Relaxed structures from a DFT study of these cases:
- bulk wurtzite Ga0.67Sc0.33N; ordered alloy with zigzag chains of the rarer cation, stress-free
- bulk NiAs-type WN; stress-free
- a shorted capacitor of wurtzite Ga0.67Sc0.33N (0001) between N-ended WN(0001) electrodes; 8 cation planes thick, ordered alloy with zigzag chains of the rarer cation, NiAs-type WN strained to fit the film, abrupt single-domain model

They can include metastable forms, forms that only their symmetry keeps from distorting, and reference structures, such as a clean host or a free molecule. Many lattices were held, and may come from another functional. Learned potentials proposed many of the starting structures, and made any amorphous part.

A periodic stack of film and electrode (16 Ga, 40 N, 8 Sc and 12 W atoms), relaxed in r2SCAN+rVV10 with its third lattice vector free:
76
Lattice="5.7246 0 0 -2.8623 4.9581 0 1.6093 1.7658 30.5354" pbc="T T T"
N 1.929 0.028 0.069
Ga 2.861 1.666 0.059
Ga -0.015 3.343 0.058
N 2.975 1.864 1.959
N 0.109 3.145 1.96
N 2.662 4.983 1.968
Sc -0.954 4.983 2.322
Ga 4.768 1.687 2.618
Ga 1.905 3.32 2.617
N 4.715 1.765 4.553
N 1.853 3.234 4.551
N -0.868 4.979 4.555
Ga 2.861 1.676 5.133
Ga 0 3.323 5.133
Sc 2.848 4.978 5.112
N 2.928 1.756 7.096
N 0.067 3.242 7.096
N 2.802 4.976 7.245
Ga 4.771 1.708 7.711
Ga 1.907 3.287 7.716
Sc -0.892 4.978 7.73
N 4.698 1.774 9.664
N 1.836 3.223 9.67
N -0.877 4.979 9.874
Ga 2.877 1.724 10.318
Ga 0.009 3.273 10.316
Sc 2.787 4.98 10.271
N 2.958 1.801 12.262
N 0.086 3.198 12.26
N 2.763 4.983 12.415
Sc -0.881 4.981 12.751
Ga 4.769 1.714 12.935
Ga 1.904 3.287 12.909
N 4.702 1.788 14.905
N 1.836 3.212 14.857
N -0.826 4.981 14.853
Sc 2.867 4.963 15.333
Ga 2.834 1.676 15.483
Ga 0.006 3.348 15.486
N 2.789 4.968 17.445
N 2.868 1.739 17.457
N 0.032 3.287 17.46
Ga 4.761 1.673 17.803
Ga 1.899 3.336 18.034
Sc -0.975 4.989 18.368
N 1.91 3.354 20.034
N 4.752 3.389 20.091
N 0.454 5.805 20.09
N 3.379 5.833 20.085
W 0.469 2.537 21.274
W 3.343 2.523 21.28
W 1.912 5.022 21.273
W -0.953 5.012 21.363
N 1.911 3.364 22.618
N 4.763 3.355 22.747
N 0.494 5.839 22.742
N 3.318 5.862 22.699
W 6.298 2.562 24.141
W 3.234 2.567 24.158
W 1.96 4.935 24.156
W 4.706 5.082 24.195
N 4.752 1.726 25.521
N 0.462 4.211 25.638
N 1.917 1.733 25.656
N 3.337 4.2 25.694
W 6.179 2.534 26.972
W 3.341 2.552 27.047
W 1.888 5.067 27.035
W 4.77 5.053 27.047
N 4.771 1.749 28.182
N 1.899 1.753 28.203
N 0.464 4.1 28.326
N 3.313 4.374 28.357
N 0.506 3.764 29.711
N 3.351 4.757 29.724
Sc 7.275 1.791 30.333
